Relaxed structures from a DFT study of one Ar atom in porous organosilicate glass (SiCOH) with two methyl groups to three Si (modelled as Si27C18O45H54)

They can include metastable forms, forms that only their symmetry keeps from distorting, and reference structures, such as a clean host or a free molecule. Many lattices were held, and may come from another functional. Learned potentials proposed many of the starting structures, and made any amorphous part.

A cell of the film with one added Ar (1 Ar, 18 C, 54 H, 45 O and 27 Si atoms), relaxed in r2SCAN+rVV10:
145
Lattice="13.2797 -0.2623 0.3669 -0.2554 13.3476 0.0317 0.3638 0.0324 12.6453" pbc="T T T"
Si 6.658 3.29 0.279
O 10.134 1.566 0.41
O 3.366 0.48 0.519
O 8.25 3.398 0.524
O 4.193 6.516 0.595
O 5.012 9.001 0.624
Si 3.702 8.05 0.688
O 6.701 10.991 0.702
Si 11.989 4.667 0.96
Si 12.072 12.331 1.015
Si 7.43 12.374 1.07
O 11.657 8.328 1.157
Si 9.533 2.774 1.287
H 1.346 2.516 1.391
O 6.58 0.097 1.539
O 10.655 3.903 1.483
O 5.956 2.646 1.587
H 12.511 1.305 1.702
H 0.643 5.965 1.68
O 11.994 10.886 1.734
H 2.886 3.283 1.779
Si 3.039 0.87 2.06
C 2.189 2.495 2.087
O 2.909 8.24 2.071
O 0.537 9.348 2.056
C 12.355 0.347 2.208
Si 12.243 9.378 2.233
O 8.515 12.116 2.239
C 12.997 5.229 2.392
Si 5.964 1.282 2.454
H 11.392 0.401 2.727
O 9.108 2.214 2.736
H -0.011 4.656 2.678
O 1.927 13.043 2.809
H 13.148 0.198 2.944
O 4.455 0.936 2.882
H 12.438 5.962 2.984
Si 1.853 9.086 2.967
H 1.821 2.74 3.088
O 2.541 10.515 3.334
O 11.476 9.141 3.638
O 6.834 1.46 3.804
Si 8.568 11.999 3.867
Si 2.051 11.921 3.985
Si 8.435 1.635 4.093
H 6.894 10.221 4.134
H 6.142 11.816 4.147
H 1.038 7.154 4.238
O 9.859 11.126 4.265
O 9.045 0.161 4.42
C 1.442 8.139 4.489
C 7.009 11.248 4.498
O 0.549 11.706 4.564
H 11.692 0.008 4.852
H 8.83 8.201 4.889
Si 10.659 9.839 4.856
H 4.239 12.449 4.976
H 2.332 7.993 5.11
H 0.693 8.674 5.084
H 8.318 3.763 5.286
C 3.204 12.434 5.324
C 8.724 2.77 5.501
C 9.525 8.616 5.625
H 6.976 11.231 5.592
H 3.223 0.091 5.655
H 9.795 2.875 5.698
C 12.109 -0.081 5.855
H 12.793 0.76 6.019
O 11.696 10.393 5.981
Ar 12.002 5.387 6.138
H 10.092 7.786 6.058
Si 12.72 11.654 6.098
H 3.129 11.741 6.169
H 8.246 2.392 6.41
H 8.941 9.076 6.429
H 11.287 0.012 6.57
O 0.176 11.845 7.186
H 1.839 1.313 7.374
H 11.753 2.817 7.831
H 10.247 1.895 7.911
H 3.021 3.852 8.014
H 2.941 0.152 8.142
C 1.982 0.666 8.248
H 6.216 0.776 8.28
C 10.999 2.414 8.513
H 4.468 4.751 8.479
Si 0.33 12.829 8.472
H 7.029 2.321 8.586
H 0.344 4.688 8.61
C 3.449 4.497 8.789
H 2.867 5.422 8.815
H 1.164 8.975 8.895
O 12.461 0.024 8.969
C 6.78 1.349 9.022
H 10.502 3.254 9.01
H 2.046 1.3 9.138
H 2.394 7.718 9.134
H 2.851 9.428 9.149
H 7.718 0.823 9.231
C 2.073 8.716 9.449
Si 11.724 1.245 9.734
O 0.557 11.895 9.781
H 0.577 5.838 9.944
H 6.276 5.955 9.897
C 13.32 4.673 9.999
H 12.254 4.919 9.987
H 11.425 7.663 10.134
H 5.012 7.175 10.151
H 5.344 9.783 10.223
O 4.409 2.325 10.312
H 6.377 11.222 10.333
Si 3.449 3.628 10.419
O 10.507 0.624 10.623
Si 5.823 1.569 10.575
C 5.808 6.607 10.643
H 7.061 9.619 10.63
O 12.811 1.957 10.716
O 1.949 3.147 10.813
Si 0.368 3.54 10.799
C 6.172 10.241 10.772
H 11.554 9.263 10.886
H 6.57 7.314 10.984
C 11.278 8.218 11.066
O 2.765 12.454 11.076
O 5.457 0.113 11.206
Si 1.272 11.842 11.227
H 10.212 8.193 11.314
Si 1.776 8.801 11.266
O 6.732 2.416 11.621
O 4.015 4.586 11.603
O 0.595 7.78 11.713
O 1.318 10.3 11.698
O 3.138 8.412 12.047
Si 5.182 5.618 12.068
Si 3.982 12.816 12.083
Si 10.313 0.253 12.18
O 0.482 12.688 12.346
Si 12.278 7.515 12.439
O 8.565 12.999 12.419
Si 5.771 10.436 12.559
O 13.209 3.67 12.678
O 6.429 4.799 12.707
O 11.87 5.963 12.698
O 11.149 12.507 12.668
O 4.512 11.453 12.768

A cell of the film with one added Ar (1 Ar, 18 C, 54 H, 45 O and 27 Si atoms), relaxed in r2SCAN+rVV10:
145
Lattice="13.2797 -0.2623 0.3669 -0.2554 13.3476 0.0317 0.3638 0.0324 12.6453" pbc="T T T"
Si 6.678 3.286 0.317
O 3.392 0.464 0.543
O 10.14 1.546 0.452
O 8.27 3.392 0.556
O 4.217 6.505 0.634
Si 3.726 8.039 0.732
O 5.035 8.991 0.67
O 6.719 10.983 0.757
Si 12.016 4.656 0.988
Si 12.099 12.328 1.037
Si 7.455 12.368 1.1
O 11.687 8.328 1.165
Si 9.551 2.766 1.321
H 1.374 2.504 1.414
O 10.679 3.89 1.5
O 6.612 0.104 1.559
O 5.979 2.65 1.631
H 12.54 1.302 1.727
H 0.645 5.978 1.734
H 2.917 3.267 1.803
O 12.026 10.883 1.756
Ar 8.667 6.772 2.004
Si 3.064 0.854 2.084
C 2.218 2.481 2.11
O 2.933 8.224 2.114
O 0.563 9.338 2.074
C 12.381 0.344 2.231
Si 12.27 9.373 2.247
O 8.546 12.123 2.267
C 13.008 5.213 2.43
Si 5.988 1.277 2.485
H 11.418 0.398 2.749
H 0.016 4.632 2.698
O 9.128 2.22 2.776
O 1.952 13.028 2.834
O 4.481 0.919 2.906
H 13.173 0.193 2.968
H 12.429 5.92 3.035
Si 1.87 9.074 2.999
H 1.85 2.726 3.112
O 2.559 10.502 3.368
O 11.496 9.133 3.646
O 6.855 1.444 3.838
Si 8.595 11.997 3.894
Si 2.072 11.911 4.015
Si 8.455 1.63 4.129
H 6.92 10.219 4.141
H 6.168 11.813 4.174
H 1.022 7.154 4.273
O 9.885 11.12 4.291
O 9.072 0.157 4.452
C 1.438 8.136 4.521
C 7.036 11.241 4.518
O 0.57 11.701 4.594
H 11.702 -0.009 4.88
H 8.824 8.223 4.881
Si 10.68 9.825 4.869
H 4.26 12.438 5.006
H 2.322 7.981 5.148
H 0.693 8.683 5.108
H 8.277 3.742 5.335
C 3.225 12.424 5.354
C 8.725 2.765 5.54
C 9.545 8.591 5.618
H 7.005 11.21 5.611
H 3.245 0.082 5.684
H 9.793 2.912 5.724
C 12.118 -0.101 5.884
H 10.11 7.731 5.991
O 11.718 10.371 5.999
H 12.801 0.741 6.05
Si 12.735 11.638 6.124
H 3.149 11.731 6.198
H 8.273 2.365 6.453
H 8.99 9.02 6.458
H 11.295 -0.012 6.597
O 0.184 11.829 7.215
H 1.85 1.304 7.401
H 10.272 1.879 7.935
H 11.764 2.825 7.868
H 3.05 3.854 8.05
H 2.956 0.136 8.151
C 1.998 0.652 8.268
H 6.268 0.803 8.3
C 11.013 2.405 8.544
H 4.493 4.754 8.522
Si 0.346 12.816 8.498
H 7.09 2.336 8.648
H 0.38 4.682 8.642
C 3.474 4.496 8.829
H 2.889 5.419 8.859
H 1.228 8.992 8.92
O 12.479 0.014 9.002
H 10.5 3.232 9.046
C 6.824 1.357 9.063
H 2.072 1.279 9.162
H 2.432 7.714 9.167
H 2.92 9.414 9.196
H 7.755 0.82 9.277
C 2.126 8.716 9.484
Si 11.743 1.238 9.764
O 0.58 11.882 9.807
H 6.269 5.949 9.921
C 13.355 4.666 10.031
H 12.29 4.918 10.019
H 0.617 5.827 9.979
H 11.475 7.642 10.146
H 5.002 7.161 10.188
O 4.437 2.318 10.337
H 5.402 9.774 10.256
H 6.445 11.204 10.388
Si 3.474 3.617 10.453
Si 5.851 1.561 10.606
O 10.525 0.622 10.654
O 12.831 1.952 10.744
C 5.805 6.597 10.672
H 7.112 9.595 10.691
O 1.974 3.128 10.842
Si 0.396 3.53 10.828
C 6.226 10.223 10.821
H 11.575 9.244 10.898
H 6.566 7.309 11.005
C 11.313 8.195 11.077
O 2.791 12.44 11.099
O 5.482 0.101 11.226
H 10.245 8.155 11.317
Si 1.809 8.795 11.297
Si 1.296 11.833 11.252
O 4.032 4.568 11.647
O 6.747 2.403 11.667
O 0.628 7.769 11.732
O 1.342 10.291 11.728
Si 5.198 5.607 12.103
O 3.164 8.407 12.092
Si 4.008 12.802 12.104
Si 10.331 0.24 12.209
O 0.508 12.685 12.367
O 8.586 12.974 12.439
Si 12.31 7.504 12.456
Si 5.8 10.423 12.601
O 13.24 3.661 12.708
O 6.452 4.794 12.735
O 11.902 5.953 12.725
O 11.175 12.499 12.691
O 4.538 11.439 12.79

A cell of the film (18 C, 54 H, 45 O and 27 Si atoms), relaxed in r2SCAN+rVV10:
144
Lattice="12.8993 0.5674 -0.1927 0.5635 13.8189 0.6323 -0.2116 0.6282 13.1266" pbc="T T T"
H 8.183 2.717 0.045
Si 7.611 0.352 0.211
O 0.847 2.911 0.457
H 3.871 0.441 0.62
O 10.176 6.686 0.577
C 7.629 2.103 0.762
O 1.1 12.305 0.806
H 6.623 2.517 0.873
O 7.025 10.693 1.021
O 9.643 13.496 1.055
O 1.975 6.1 1.245
O 0.815 0.619 1.729
H 8.139 2.188 1.728
O 11.009 11.335 1.665
O 7.087 13.285 1.672
Si 0.522 2.194 1.86
H 4.324 11.811 1.854
O 12.418 6.664 1.975
O 11.872 3.051 2.071
Si 10.792 6.624 2.083
Si 10.655 12.855 2.136
Si 6.746 11.775 2.199
O 12.018 13.71 2.185
H 0.962 8.839 2.311
Si 0.734 12.946 2.254
Si 1.065 6.42 2.555
O 10.389 5.174 2.728
C 4.988 11.686 2.716
H 10.502 8.958 2.796
O 1.472 2.813 3.024
H 9.036 8.013 3.083
C 10.129 7.983 3.123
C 1.264 8.156 3.111
H 4.771 10.716 3.172
Si 11.197 3.899 3.289
H 2.302 8.374 3.381
O 7.751 11.421 3.433
H 2.405 11.577 3.418
H 4.759 12.467 3.449
H 0.777 10.922 3.607
C 1.36 11.848 3.584
O 9.986 12.84 3.605
H 7.268 2.846 3.701
O 1.529 5.389 3.731
H 0.639 8.358 3.986
H 5.656 2.22 4.09
O 10.18 2.958 4.108
Si 1.135 3.896 4.199
H 10.424 7.836 4.167
O 12.421 4.378 4.265
C 6.637 2.466 4.508
Si 8.709 12.252 4.452
H 12.596 1.164 4.622
H 1.277 12.323 4.564
H 11.886 13.805 4.866
O 7.839 13.503 5.021
H 2.384 0.532 5.101
H 6.497 3.279 5.228
Si 7.397 1.004 5.33
Si 10.391 1.935 5.373
H 9.878 10.319 5.401
O 1.941 3.539 5.536
C 12.248 14.501 5.626
O 8.971 1.23 5.661
H 3.903 1.074 5.839
C 9.328 11.176 5.803
C 2.845 0.871 6.035
H 8.505 10.799 6.417
H 10.005 11.74 6.454
H 12.525 13.938 6.522
O 6.655 0.707 6.746
Si 2 2.37 6.681
O 10.776 2.818 6.677
H 12.253 5.517 6.793
O 0.478 2.009 7.111
H 3.358 13.87 7.392
Si 12.047 3.221 7.601
C 12.172 5.047 7.778
H 8 3.34 7.889
O 2.762 3.015 7.958
Si 6.594 1.343 8.24
H 11.285 5.456 8.274
O 5.187 2.131 8.397
H 8.955 2.012 8.547
H 11.915 12.404 8.47
C 7.979 2.503 8.595
H 0.147 4.759 8.566
O 11.815 2.487 9.037
Si 3.825 2.632 9.121
H 10.288 12.369 9.182
C 11.316 12.714 9.332
H 11.312 13.809 9.362
H 4.48 4.951 9.541
H 7.852 2.912 9.604
O 7.19 13.906 9.908
O 3.214 1.402 9.999
C 4.142 4.116 10.162
H 9.5 5.853 10.243
Si 12.043 2.663 10.628
H 3.232 4.429 10.685
O 12.262 10.405 10.748
H 4.917 3.922 10.911
H 8.45 7.091 10.946
Si 12.02 12.023 10.876
O -0.032 3.493 11.043
H 3.601 7.355 11.129
H 7.372 9.146 11.127
H 9.78 3.446 11.179
C 9.127 6.268 11.185
O 0.078 0.906 11.386
H 9.922 1.689 11.355
O 0.548 12.141 11.437
C 10.436 2.642 11.524
O 11.296 8.07 11.52
Si 6.941 13.539 11.451
H 8.545 5.493 11.693
O 7.619 12.109 11.747
O 5.364 13.442 11.791
Si 12.283 9.286 11.921
H 5.82 9.541 11.873
O 1.219 5.584 12.035
Si 4.018 14.336 11.977
C 6.882 9.379 12.077
O 10.998 12.246 12.144
O 2.809 13.262 12.142
Si 10.511 6.837 12.248
C 3.545 7.219 12.213
Si 0.124 4.439 12.342
O 0.882 8.188 12.357
Si 1.215 13.267 12.379
O 7.608 14.701 12.381
O 11.583 5.64 12.511
H 4.193 6.381 12.485
H 10.577 2.753 12.606
H 4.435 2.289 12.731
H 3.936 8.121 12.691
H 6.982 8.514 12.74
C 3.566 1.627 12.811
Si 1.823 6.92 12.758
Si 7.628 10.881 12.816
H 2.673 2.258 12.876
O 9.182 10.601 13.204
O 11.739 10.001 13.291
Si 10.659 11.218 13.361

A cell of the film with one added Ar (1 Ar, 18 C, 54 H, 45 O and 27 Si atoms), relaxed in r2SCAN+rVV10:
145
Lattice="12.8993 0.5674 -0.1927 0.5635 13.8189 0.6323 -0.2116 0.6282 13.1266" pbc="T T T"
H 8.162 2.723 0.04
Si 7.609 0.352 0.202
O 0.843 2.917 0.461
H 3.877 0.436 0.621
O 10.177 6.69 0.58
C 7.619 2.101 0.758
O 1.102 12.303 0.806
H 6.609 2.505 0.875
O 7.029 10.684 1.02
O 9.643 13.499 1.045
O 1.963 6.088 1.25
Ar 7.03 5.635 1.643
O 0.811 0.62 1.726
H 8.132 2.189 1.722
O 10.999 11.336 1.663
O 7.087 13.279 1.659
H 4.323 11.808 1.837
Si 0.517 2.195 1.862
O 12.41 6.666 1.991
O 11.867 3.051 2.074
Si 10.784 6.625 2.089
Si 10.651 12.858 2.13
Si 6.744 11.772 2.192
O 12.016 13.709 2.18
H 0.967 8.834 2.307
Si 0.732 12.946 2.253
Si 1.06 6.417 2.562
O 10.381 5.173 2.73
C 4.985 11.683 2.701
H 10.484 8.958 2.795
O 1.466 2.812 3.028
H 9.017 8.011 3.075
C 10.111 7.983 3.123
C 1.27 8.154 3.11
H 4.767 10.711 3.156
Si 11.191 3.9 3.291
H 2.31 8.368 3.373
O 7.744 11.427 3.433
H 2.401 11.575 3.419
H 4.752 12.462 3.435
H 0.771 10.926 3.612
C 1.357 11.85 3.585
O 9.977 12.849 3.597
H 7.28 2.862 3.699
O 1.526 5.387 3.74
H 0.649 8.365 3.987
H 5.665 2.239 4.082
O 10.175 2.96 4.112
Si 1.13 3.894 4.204
H 10.398 7.841 4.17
O 12.415 4.379 4.268
Si 8.703 12.262 4.448
C 6.647 2.482 4.504
H 12.595 1.17 4.625
H 1.277 12.329 4.565
H 11.885 13.814 4.86
O 7.835 13.517 5.014
H 2.391 0.521 5.119
H 6.506 3.295 5.225
Si 7.397 1.015 5.327
Si 10.391 1.938 5.377
H 9.875 10.334 5.401
O 1.934 3.532 5.541
C 12.247 14.505 5.625
O 8.971 1.232 5.665
C 9.324 11.191 5.801
H 3.909 1.069 5.854
C 2.851 0.867 6.051
H 8.501 10.814 6.416
H 9.999 11.758 6.452
H 12.523 13.936 6.518
O 6.649 0.719 6.74
Si 2.001 2.367 6.689
O 10.78 2.82 6.68
H 12.275 5.511 6.8
O 0.481 1.997 7.122
H 3.363 13.871 7.413
Si 12.051 3.216 7.608
C 12.194 5.042 7.786
H 8.01 3.337 7.899
O 2.761 3.02 7.963
Si 6.591 1.345 8.238
H 11.315 5.461 8.288
O 5.186 2.136 8.4
H 11.915 12.401 8.468
H 8.952 1.998 8.555
C 7.98 2.497 8.601
H 0.177 4.741 8.568
O 11.81 2.483 9.043
Si 3.825 2.637 9.126
H 10.287 12.363 9.18
C 11.315 12.71 9.33
H 11.308 13.805 9.36
H 4.483 4.955 9.547
H 7.853 2.902 9.611
O 7.185 13.902 9.9
O 3.213 1.406 10.003
C 4.146 4.119 10.168
H 9.483 5.859 10.249
Si 12.04 2.662 10.634
H 3.239 4.433 10.695
O 12.267 10.406 10.751
H 4.925 3.921 10.913
Si 12.021 12.023 10.875
O -0.036 3.494 11.046
H 8.438 7.095 10.964
H 7.369 9.156 11.11
H 9.779 3.448 11.187
C 9.119 6.272 11.196
H 3.613 7.355 11.15
O 0.079 0.909 11.393
H 9.918 1.689 11.358
O 0.546 12.147 11.434
Si 6.939 13.54 11.445
C 10.434 2.642 11.53
O 11.293 8.075 11.524
O 7.042 0.887 11.739
H 8.542 5.496 11.709
O 7.621 12.113 11.748
O 5.363 13.441 11.788
Si 12.285 9.287 11.925
H 5.818 9.55 11.86
O 1.217 5.585 12.033
Si 4.018 14.337 11.978
C 6.88 9.384 12.062
O 10.999 12.246 12.144
O 2.809 13.263 12.141
C 3.548 7.211 12.233
Si 0.121 4.441 12.343
Si 10.509 6.842 12.25
O 0.882 8.186 12.362
Si 1.215 13.268 12.38
O 11.581 5.645 12.511
H 4.189 6.368 12.504
H 10.574 2.75 12.612
H 4.435 2.288 12.734
H 3.943 8.107 12.721
H 6.978 8.515 12.72
C 3.567 1.624 12.814
Si 1.821 6.916 12.764
Si 7.629 10.88 12.81
H 2.673 2.252 12.883
O 9.183 10.595 13.195
O 11.742 10.004 13.294
Si 10.658 11.218 13.359

A cell of the film with one added Ar (1 Ar, 18 C, 54 H, 45 O and 27 Si atoms), relaxed in r2SCAN+rVV10:
145
Lattice="12.8993 0.5674 -0.1927 0.5635 13.8189 0.6323 -0.2116 0.6282 13.1266" pbc="T T T"
H 8.174 2.719 0.029
Si 7.609 0.354 0.201
O 0.852 2.919 0.455
H 3.868 0.43 0.618
O 10.176 6.684 0.578
C 7.622 2.106 0.749
O 1.094 12.309 0.793
H 6.617 2.52 0.862
O 7.035 10.688 1.018
O 9.646 13.508 1.043
O 1.98 6.087 1.25
O 0.815 0.623 1.718
H 8.135 2.193 1.713
O 10.999 11.343 1.661
O 7.093 13.281 1.666
H 4.333 11.805 1.839
Si 0.523 2.198 1.856
O 12.421 6.659 1.972
O 11.874 3.055 2.068
Si 10.795 6.622 2.083
Si 10.652 12.866 2.128
Si 6.752 11.771 2.194
Si 0.733 12.95 2.244
O 12.018 13.715 2.179
H 0.972 8.829 2.295
Si 1.068 6.414 2.557
O 10.39 5.174 2.731
C 4.993 11.68 2.705
H 10.515 8.957 2.793
O 1.473 2.813 3.023
H 9.046 8.02 3.09
C 10.139 7.984 3.125
C 1.269 8.153 3.102
H 4.775 10.709 3.16
Si 11.198 3.898 3.288
H 2.307 8.37 3.374
O 7.755 11.42 3.43
H 2.402 11.571 3.402
H 4.76 12.46 3.437
H 0.769 10.93 3.603
C 1.36 11.851 3.572
O 9.98 12.855 3.596
H 7.256 2.824 3.676
O 1.527 5.387 3.738
H 0.641 8.366 3.973
H 5.646 2.201 4.082
O 10.18 2.955 4.103
Si 1.136 3.892 4.202
H 10.438 7.839 4.169
O 12.421 4.373 4.268
Si 8.714 12.253 4.448
C 6.629 2.455 4.493
H 12.595 1.172 4.638
H 1.286 12.331 4.552
H 11.889 13.81 4.876
O 7.841 13.496 5.027
H 2.381 0.506 5.142
H 6.491 3.279 5.201
Si 7.393 1.004 5.328
Si 10.387 1.942 5.376
H 9.903 10.324 5.382
O 1.946 3.531 5.537
C 12.246 14.507 5.637
O 8.966 1.238 5.662
C 9.345 11.172 5.79
H 3.898 1.058 5.876
C 2.839 0.862 6.072
H 8.525 10.782 6.401
H 10.015 11.737 6.447
H 12.52 13.944 6.535
O 6.649 0.713 6.743
Si 1.998 2.374 6.693
O 10.771 2.833 6.676
H 12.22 5.543 6.807
O 0.472 2.027 7.122
H 3.346 13.875 7.444
Si 12.038 3.238 7.606
C 12.16 5.066 7.79
H 8.046 3.311 7.91
O 2.763 3.023 7.968
Si 6.592 1.34 8.241
H 11.281 5.469 8.305
Ar 10.492 8.647 8.255
O 5.195 2.147 8.396
H 11.892 12.375 8.459
H 8.959 1.954 8.569
C 7.996 2.47 8.611
H 0.145 4.778 8.563
O 11.802 2.498 9.039
Si 3.831 2.636 9.126
H 10.27 12.334 9.183
C 11.296 12.69 9.322
H 11.282 13.785 9.341
H 7.871 2.875 9.622
H 4.478 4.955 9.556
O 7.168 13.896 9.902
O 3.228 1.397 9.996
C 4.145 4.115 10.175
H 9.528 5.883 10.224
Si 12.043 2.673 10.628
H 3.237 4.423 10.703
O 12.276 10.406 10.755
H 4.925 3.918 10.918
H 8.471 7.115 10.927
Si 12.015 12.021 10.869
O -0.028 3.502 11.039
H 3.61 7.352 11.138
H 7.377 9.145 11.118
H 9.783 3.455 11.187
C 9.143 6.287 11.166
O 0.085 0.919 11.38
H 9.928 1.698 11.367
O 0.535 12.159 11.419
Si 6.935 13.532 11.448
C 10.441 2.653 11.532
O 11.315 8.074 11.535
H 8.552 5.508 11.657
O 7.625 12.107 11.745
O 5.361 13.426 11.798
Si 12.299 9.293 11.934
H 5.824 9.548 11.858
O 1.217 5.594 12.032
Si 4.018 14.329 11.974
C 6.884 9.379 12.067
O 10.997 12.246 12.14
O 2.804 13.259 12.129
Si 10.519 6.842 12.248
C 3.554 7.213 12.222
Si 0.127 4.445 12.34
O 0.898 8.199 12.374
Si 1.211 13.274 12.368
O 7.601 14.7 12.372
O 11.584 5.64 12.511
H 4.199 6.371 12.491
H 10.585 2.767 12.614
H 4.432 2.279 12.731
H 3.951 8.112 12.702
H 6.976 8.512 12.728
C 3.563 1.617 12.81
Si 1.831 6.921 12.765
Si 7.634 10.877 12.81
H 2.67 2.248 12.875
O 9.188 10.592 13.196
O 11.75 10.012 13.3
Si 10.66 11.221 13.359

A cell of the film with one added Ar (1 Ar, 18 C, 54 H, 45 O and 27 Si atoms), relaxed in r2SCAN+rVV10:
145
Lattice="12.8993 0.5674 -0.1927 0.5635 13.8189 0.6323 -0.2116 0.6282 13.1266" pbc="T T T"
H 8.183 2.727 0.027
Si 7.62 0.362 0.197
O 0.859 2.914 0.453
H 3.882 0.438 0.617
O 10.189 6.689 0.592
C 7.636 2.113 0.75
O 1.105 12.309 0.794
H 6.63 2.525 0.868
O 7.031 10.696 1
O 9.655 13.511 1.039
O 1.995 6.093 1.254
O 0.828 0.621 1.721
H 8.153 2.2 1.711
O 11.01 11.348 1.665
O 7.1 13.288 1.657
H 4.333 11.817 1.836
Si 0.535 2.196 1.855
O 12.436 6.659 1.979
O 11.886 3.053 2.069
Si 10.811 6.623 2.096
Si 10.661 12.871 2.127
Si 6.755 11.778 2.179
Si 0.742 12.95 2.244
O 12.027 13.72 2.177
H 0.982 8.833 2.31
Si 1.083 6.415 2.562
O 10.405 5.174 2.74
C 4.998 11.69 2.697
H 10.53 8.958 2.809
O 1.488 2.814 3.018
H 9.066 8.016 3.115
C 10.16 7.984 3.143
C 1.28 8.153 3.115
H 4.781 10.718 3.151
Si 11.212 3.895 3.291
H 2.316 8.371 3.389
O 7.762 11.424 3.413
H 2.41 11.57 3.401
H 4.769 12.469 3.433
H 0.778 10.926 3.6
C 1.368 11.848 3.571
O 9.982 12.865 3.592
H 7.272 2.832 3.675
O 1.543 5.386 3.741
H 0.65 8.359 3.985
H 5.662 2.204 4.066
O 10.195 2.95 4.105
Si 1.151 3.89 4.2
H 10.466 7.838 4.185
O 12.437 4.369 4.268
Si 8.715 12.255 4.437
C 6.641 2.457 4.485
H 12.603 1.152 4.624
H 1.294 12.325 4.552
H 11.894 13.794 4.864
O 7.836 13.493 5.022
H 2.395 0.516 5.123
H 6.497 3.276 5.198
Si 7.399 1.002 5.32
Si 10.398 1.925 5.369
H 9.899 10.319 5.356
O 1.96 3.528 5.534
O 8.974 1.223 5.649
C 12.254 14.489 5.625
C 9.348 11.168 5.772
H 3.913 1.061 5.861
C 2.854 0.861 6.056
H 8.532 10.778 6.387
H 10.027 11.727 6.426
H 12.528 13.925 6.522
O 6.656 0.72 6.737
Si 2.01 2.368 6.686
O 10.78 2.804 6.676
H 12.222 5.52 6.78
O 0.483 2.013 7.109
H 3.362 13.866 7.419
Si 12.05 3.221 7.597
C 12.157 5.05 7.766
H 8.019 3.344 7.882
O 2.766 3.02 7.964
Si 6.6 1.354 8.232
Ar 10.546 8.686 8.244
H 11.27 5.449 8.27
O 5.197 2.149 8.392
H 8.963 2.01 8.544
H 0.134 4.775 8.545
H 11.909 12.367 8.462
C 7.99 2.508 8.588
O 11.824 2.492 9.036
Si 3.834 2.64 9.122
H 10.286 12.314 9.183
C 11.308 12.681 9.322
H 11.283 13.776 9.336
H 4.482 4.96 9.548
H 7.864 2.918 9.597
O 7.191 13.915 9.897
O 3.232 1.403 9.996
C 4.148 4.121 10.167
H 9.501 5.877 10.251
Si 12.054 2.673 10.626
H 3.239 4.43 10.694
O 12.283 10.405 10.76
H 4.926 3.926 10.913
Si 12.029 12.022 10.872
O -0.024 3.506 11.038
H 8.446 7.098 10.977
H 3.611 7.354 11.134
H 7.42 9.176 11.09
H 9.793 3.457 11.176
C 9.133 6.278 11.201
O 0.095 0.921 11.385
H 9.933 1.7 11.353
O 0.551 12.16 11.418
Si 6.951 13.547 11.441
C 10.448 2.652 11.522
O 11.311 8.077 11.54
O 7.051 0.896 11.736
H 8.56 5.492 11.704
O 7.643 12.123 11.737
H 5.853 9.55 11.817
O 5.376 13.438 11.788
Si 12.3 9.292 11.939
O 1.227 5.593 12.039
C 6.913 9.393 12.036
Si 4.031 14.335 11.973
O 11.012 12.251 12.144
O 2.818 13.264 12.132
C 3.558 7.22 12.218
Si 0.133 4.446 12.342
Si 10.521 6.844 12.26
O 0.897 8.195 12.379
Si 1.224 13.276 12.369
O 11.591 5.643 12.515
H 4.207 6.382 12.489
H 10.587 2.764 12.604
H 4.446 2.286 12.729
H 3.953 8.122 12.693
H 7.009 8.519 12.688
C 3.577 1.624 12.807
Si 1.838 6.922 12.768
Si 7.644 10.89 12.798
H 2.684 2.255 12.872
O 9.194 10.606 13.199
O 11.753 10.013 13.304
Si 10.67 11.227 13.362
